Relaxed crystal structures

BiInTeO6 (P321), relaxed in r2SCAN:
{"group": "P321", "cell": {"a": 9.062, "c": 5.18}, "sites": [["Bi", "3e", 0.3804, 0, 0], ["In", "3f", 0.7129, 0, 0.5], ["Te", "1a", 0, 0, 0], ["Te", "2d", "1/3", "2/3", 0.4967], ["O", "6g", 0.1115, 0.9103, 0.7862], ["O", "6g", 0.1352, 0.6014, 0.7071], ["O", "6g", 0.2307, 0.7688, 0.2859]]}

BiGaTeO6 (P321), relaxed in r2SCAN:
{"group": "P321", "cell": {"a": 8.821, "c": 5.038}, "sites": [["Bi", "3e", 0.3769, 0, 0], ["Ga", "3f", 0.7058, 0, 0.5], ["Te", "1a", 0, 0, 0], ["Te", "2d", "1/3", "2/3", 0.4961], ["O", "6g", 0.1011, 0.8954, 0.7733], ["O", "6g", 0.13, 0.6049, 0.707], ["O", "6g", 0.2165, 0.7628, 0.2864]]}

LiInGe2O6 (Pbca), relaxed in r2SCAN:
{"group": "Pbca", "cell": {"a": 18.869, "b": 9.202, "c": 5.567}, "sites": [["In", "8c", 0.3763, 0.6467, 0.883], ["Li", "8c", 0.3719, 0.5018, 0.3801], ["Ge", "8c", 0.2763, 0.3389, 0.0606], ["Ge", "8c", 0.472, 0.3351, 0.7753], ["O", "8c", 0.1832, 0.3307, 0.0532], ["O", "8c", 0.3071, 0.5144, 0.0767], ["O", "8c", 0.3117, 0.2303, 0.8324], ["O", "8c", 0.5659, 0.3333, 0.781], ["O", "8c", 0.4317, 0.4918, 0.6778], ["O", "8c", 0.4472, 0.1918, 0.5797]]}
